Relaxed structures: P21/c Ba3As14(010) on I-42d CuInSe2(110)

2 cells of Ba3As14(010) on 3 of CuInSe2(110), with [100] along [1-11]; the film is strained by +3.3% and −0.3% in the plane and −0.9% along its normal. The learned potential PET-MAD placed the film on the substrate, for up to three pairs of terminations. DFT then relaxed up to 6 Å on each side of the interface, with the rest of the substrate held and the rest of the film rigid, and the same atoms of each slab alone.

The interface (112 As, 24 Ba, 33 Cu, 33 In and 66 Se atoms), relaxed in r2SCAN+rVV10:
268
Lattice="7.1032 0 0 -0.067 20.0671 0 0 0 64" pbc="T T F"
Se 2.552 0.927 7.028
Se 0.162 7.616 7.028
Se 4.876 14.305 7.028
Se 4.715 4.078 7.195
Se 2.325 10.767 7.195
Se 7.038 17.456 7.195
Cu 2.667 3.074 7.916
In 5.195 6.515 7.899
Cu 0.277 9.763 7.916
In 2.805 13.204 7.899
Cu 4.99 16.452 7.916
In 0.415 19.893 7.899
Cu 3.309 0.126 9.137
Cu 0.919 6.815 9.137
Cu 5.632 13.504 9.137
Se 1.193 4.343 9.24
Se 5.906 11.032 9.24
Se 3.516 17.721 9.24
In 5.916 3.265 9.342
In 3.526 9.954 9.342
In 1.136 16.643 9.342
Se 5.732 0.689 9.473
Se 3.342 7.378 9.473
Se 0.952 14.067 9.473
Se 2.285 0.762 11.241
Se 6.998 7.451 11.241
Se 4.608 14.14 11.241
Cu 4.705 6.684 11.348
Cu 2.314 13.372 11.348
Cu 7.028 20.061 11.348
In 2.359 3.377 11.364
In -0.031 10.066 11.364
In 4.682 16.756 11.364
Se 4.801 4.273 11.498
Se 2.411 10.962 11.498
Se 0.021 17.651 11.498
Se 5.988 0.937 13.289
Se 3.598 7.626 13.289
Se 1.207 14.315 13.289
In 3.552 0 13.412
Cu 5.908 3.345 13.412
In 1.161 6.689 13.412
Cu 3.518 10.034 13.412
In 5.875 13.378 13.412
Cu 1.128 16.723 13.412
Se 1.099 4.08 13.536
Se 5.812 10.769 13.536
Se 3.422 17.458 13.536
Se 4.65 4.08 15.335
Se 2.26 10.769 15.335
Se 6.973 17.458 15.335
In 0 0 15.458
Cu 2.357 3.345 15.458
In 4.713 6.689 15.458
Cu -0.034 10.034 15.458
In 2.323 13.378 15.458
Cu 4.68 16.723 15.458
Se 2.436 0.937 15.582
Se 0.046 7.626 15.582
Se 4.759 14.315 15.582
Se 1.241 4.282 17.38
Se 5.954 10.971 17.38
Se 3.564 17.66 17.38
Cu 3.552 0 17.504
In 5.908 3.345 17.504
Cu 1.161 6.689 17.504
In 3.518 10.034 17.504
Cu 5.875 13.378 17.504
In 1.128 16.723 17.504
Se 5.845 0.735 17.627
Se 3.455 7.424 17.627
Se 1.065 14.113 17.627
Se 2.294 0.735 19.426
Se 7.007 7.424 19.426
Se 4.617 14.113 19.426
Cu 0 0 19.55
In 2.357 3.345 19.55
Cu 4.713 6.689 19.55
In -0.034 10.034 19.55
Cu 2.323 13.378 19.55
In 4.68 16.723 19.55
Se 4.793 4.282 19.673
Se 2.403 10.971 19.673
Se 0.012 17.66 19.673
Se 5.988 0.937 21.472
Se 3.598 7.626 21.472
Se 1.207 14.315 21.472
In 3.552 0 21.595
Cu 5.908 3.345 21.595
In 1.161 6.689 21.595
Cu 3.518 10.034 21.595
In 5.875 13.378 21.595
Cu 1.128 16.723 21.595
Se 1.099 4.08 21.719
Se 5.812 10.769 21.719
Se 3.422 17.458 21.719
Se 2.202 10.765 23.438
Se 4.63 4.088 23.497
Se 6.996 17.51 23.511
Cu 2.349 3.33 23.646
Cu 7.057 9.978 23.599
In 2.304 13.361 23.635
Cu 4.707 16.745 23.632
In 7.098 0.058 23.688
In 4.721 6.705 23.677
Se 2.469 0.931 23.789
Se 0.089 7.602 23.776
Se 4.731 14.339 23.774
Se 5.779 11.067 25.31
Se 1.232 4.233 25.549
Cu 1.302 6.621 25.635
In 3.415 9.995 25.612
In 1.235 16.751 25.611
Se 3.65 17.758 25.558
Cu 3.636 0.135 25.744
In 5.879 3.452 25.701
Se 0.97 14.162 25.744
Cu 5.689 13.435 25.827
Se 3.602 7.424 25.936
Se 5.954 0.788 25.95
Cu 2.664 13.274 27.116
In 6.891 9.666 27.157
Se 2.316 0.945 27.579
Se 2.044 11.023 27.559
In 4.851 16.657 27.57
Se 4.518 4.361 27.727
Se 0.318 7.258 27.704
Cu 0.105 19.893 27.819
Cu 5.1 6.707 27.919
Se 4.682 14.109 27.912
Se 0.251 17.479 27.89
In 1.773 3.818 28.191
As 5.19 10.771 29.078
As 3.741 1.308 29.5
As 5.663 19.909 29.718
As 4.806 17.651 30.115
As 5.215 7.356 30.247
As 3.083 10.514 30.302
As 6.667 9.416 30.363
Ba 5.78 3.903 30.531
Ba 5.438 13.235 31.006
As 2.2 0.414 31.112
As 3.289 8.323 31.357
As 2.929 18.188 31.484
As 6.009 0.634 32.013
As 6.357 10.421 32.527
As 2.863 4.15 32.725
As 3.963 10.229 32.747
As 2.744 14.213 32.744
Ba 6.97 17.464 32.821
Ba 0.215 7.313 32.877
As 3.786 20.017 32.911
As 0.611 4.073 33.568
As 0.522 14.168 33.59
As 3.994 6.04 33.864
As 3.928 16.059 33.86
As 4.277 3.671 34.727
As 4.218 13.694 34.706
Ba 1.355 1.082 34.913
Ba 1.412 11.013 34.987
As 2.391 7.059 35.339
As 2.357 17.092 35.339
As 0.991 5.096 35.777
As 6.27 8.617 35.801
As 0.958 15.13 35.777
As 6.237 18.651 35.801
As 4.559 0.079 36.596
As 2.735 3.6 36.572
As 4.525 10.113 36.596
As 2.702 13.634 36.572
As 5.958 2.042 37.034
As 5.925 12.075 37.034
Ba 4.996 6.011 37.445
Ba 4.963 16.045 37.445
As 0.709 8.701 37.654
As 0.676 18.735 37.654
As 0.444 1.033 38.517
As 0.41 11.067 38.517
As 4.125 9.071 38.77
As 4.091 19.105 38.77
As 0.836 5.439 39.505
As 0.803 15.473 39.505
Ba 3.621 2.294 39.575
As 6.37 9.184 39.642
Ba 3.587 12.328 39.575
As 6.336 19.218 39.642
As 3.08 5.551 40.379
As 3.047 15.585 40.379
As 6.799 3.555 40.63
As 6.766 13.589 40.63
As 6.498 5.919 41.494
As 6.465 15.953 41.494
Ba 2.21 8.611 41.705
Ba 2.176 18.645 41.705
As 1.284 2.545 42.115
As 1.25 12.579 42.115
As 4.506 0.987 42.578
As 2.682 4.507 42.553
As 4.472 11.021 42.578
As 2.648 14.541 42.553
As 0.937 6.003 43.348
As 0.904 16.037 43.348
As 6.216 9.524 43.373
As 6.182 19.557 43.373
As 4.818 7.561 43.81
As 4.785 17.594 43.81
Ba 5.779 3.595 44.22
Ba 5.745 13.628 44.22
As 2.963 0.903 44.431
As 2.93 10.936 44.431
As 3.23 8.572 45.294
As 3.197 18.605 45.294
As 6.649 0.533 45.547
As 6.615 10.567 45.547
As 2.836 4.167 46.284
As 2.802 14.201 46.284
As 4.404 0.422 46.419
Ba 0.053 7.31 46.351
As 4.371 10.456 46.419
Ba 0.019 17.344 46.351
As 0.591 4.054 47.154
As 0.557 14.088 47.154
As 3.979 6.05 47.408
As 3.945 16.084 47.408
As 4.278 3.686 48.272
As 4.244 13.719 48.272
Ba 1.461 0.994 48.481
Ba 1.427 11.028 48.481
As 2.391 7.059 48.892
As 2.357 17.092 48.892
As 0.991 5.096 49.329
As 0.958 15.13 49.329
As 6.27 8.617 49.353
As 6.237 18.651 49.353
As 4.559 0.079 50.148
As 2.735 3.6 50.125
As 4.525 10.113 50.148
As 2.702 13.634 50.125
As 5.958 2.042 50.586
As 5.925 12.075 50.586
Ba 4.996 6.011 50.997
Ba 4.963 16.045 50.997
As 0.698 8.706 51.212
As 0.665 18.739 51.212
As 0.465 1.044 52.051
As 0.431 11.078 52.051
As 4.106 9.079 52.323
As 4.073 19.113 52.323
Ba 3.685 2.302 53.028
Ba 3.651 12.335 53.028
As 0.675 5.248 53.147
As 0.641 15.282 53.147
As 6.32 9.218 53.178
As 6.286 19.252 53.178
As 2.984 5.387 53.782
As 2.95 15.421 53.782
As 6.837 3.352 54.456
As 6.804 13.386 54.456
Ba 1.861 8.198 54.816
Ba 1.828 18.231 54.816
As 6.571 5.635 55.366
As 6.537 15.669 55.366
As 1.572 2.377 55.611
As 1.538 12.411 55.611
As 2.843 4.406 56.035
As 2.809 14.44 56.035
As 1.167 5.888 56.983
As 1.133 15.921 56.983

The strained slab of P21/c Ba3As14(010) alone (112 As and 24 Ba atoms), relaxed in r2SCAN+rVV10:
136
Lattice="7.1032 0 0 -0.067 20.0671 0 0 0 43.2" pbc="T T F"
As 4.718 0.87 7.562
As 4.691 10.894 7.561
As 6.383 9.454 8.514
As 6.345 19.498 8.514
As 5.092 7.438 8.893
As 5.053 17.482 8.895
As 3.014 0.645 9.188
As 2.984 10.669 9.184
Ba 5.423 3.184 9.707
Ba 5.389 13.208 9.711
As 3.285 8.403 10.096
As 3.248 18.446 10.099
As 6.562 0.404 10.781
As 6.53 10.428 10.781
As 4.25 0.267 11.432
As 2.781 4.206 11.396
As 4.217 10.29 11.432
As 2.747 14.241 11.394
Ba 0.122 7.332 11.462
Ba 0.086 17.371 11.46
As 0.567 4.067 12.258
As 0.533 14.104 12.257
As 3.967 6.075 12.483
As 3.933 16.109 12.482
As 4.269 3.709 13.353
As 4.234 13.743 13.352
Ba 1.46 0.991 13.54
Ba 1.426 11.025 13.539
As 2.396 7.074 13.975
As 2.363 17.108 13.975
As 0.997 5.112 14.413
As 6.276 8.633 14.437
As 0.964 15.146 14.413
As 6.242 18.667 14.437
As 4.565 0.095 15.232
As 2.741 3.616 15.209
As 4.531 10.129 15.232
As 2.708 13.65 15.209
As 5.964 2.057 15.67
As 5.93 12.091 15.67
Ba 5.002 6.027 16.081
Ba 4.968 16.061 16.081
As 0.715 8.717 16.29
As 0.681 18.751 16.29
As 0.449 1.049 17.153
As 0.416 11.083 17.153
As 4.131 9.087 17.407
As 4.097 19.121 17.407
As 0.842 5.455 18.141
As 0.808 15.489 18.141
Ba 3.626 2.31 18.211
Ba 3.593 12.344 18.211
As 6.376 9.2 18.278
As 6.342 19.234 18.278
As 3.086 5.567 19.015
As 3.052 15.601 19.015
As 6.805 3.571 19.267
As 6.772 13.604 19.267
As 6.504 5.935 20.13
As 6.471 15.969 20.13
Ba 2.216 8.627 20.341
Ba 2.182 18.661 20.341
As 1.289 2.561 20.751
As 1.256 12.594 20.751
As 4.511 1.003 21.214
As 2.687 4.523 21.189
As 4.478 11.037 21.214
As 2.654 14.557 21.189
As 0.943 6.019 21.984
As 6.221 9.54 22.009
As 0.909 16.053 21.984
As 6.188 19.573 22.009
As 4.824 7.576 22.447
As 4.79 17.61 22.447
Ba 5.785 3.61 22.857
Ba 5.751 13.644 22.857
As 2.969 0.919 23.067
As 2.935 10.952 23.067
As 3.236 8.588 23.93
As 3.202 18.621 23.93
As 6.654 0.549 24.183
As 6.621 10.583 24.183
As 2.841 4.183 24.92
As 2.808 14.217 24.92
Ba 0.058 7.326 24.987
Ba 0.025 17.36 24.987
As 4.41 0.438 25.055
As 4.376 10.471 25.055
As 0.597 4.07 25.791
As 0.563 14.104 25.791
As 3.984 6.066 26.044
As 3.951 16.1 26.044
As 4.284 3.702 26.908
As 4.25 13.735 26.908
Ba 1.466 1.01 27.117
Ba 1.433 11.043 27.117
As 2.396 7.074 27.528
As 2.363 17.108 27.528
As 0.997 5.112 27.965
As 6.276 8.633 27.989
As 0.964 15.146 27.965
As 6.242 18.667 27.989
As 4.565 0.095 28.785
As 2.741 3.616 28.761
As 4.531 10.129 28.785
As 2.708 13.65 28.761
As 5.964 2.057 29.222
As 5.93 12.091 29.222
Ba 5.002 6.027 29.633
Ba 4.968 16.061 29.633
As 0.704 8.722 29.848
As 0.67 18.755 29.848
As 0.47 1.06 30.687
As 0.437 11.094 30.687
As 4.112 9.095 30.959
As 4.079 19.128 30.959
Ba 3.691 2.317 31.665
Ba 3.657 12.351 31.665
As 0.68 5.264 31.783
As 6.325 9.234 31.815
As 0.647 15.298 31.783
As 6.292 19.267 31.815
As 2.99 5.403 32.418
As 2.956 15.437 32.418
As 6.843 3.368 33.093
As 6.809 13.401 33.093
Ba 1.867 8.214 33.452
Ba 1.833 18.247 33.452
As 6.577 5.651 34.002
As 6.543 15.685 34.002
As 1.577 2.393 34.247
As 1.544 12.427 34.247
As 2.849 4.422 34.672
As 2.815 14.455 34.672
As 1.172 5.903 35.62
As 1.139 15.937 35.62
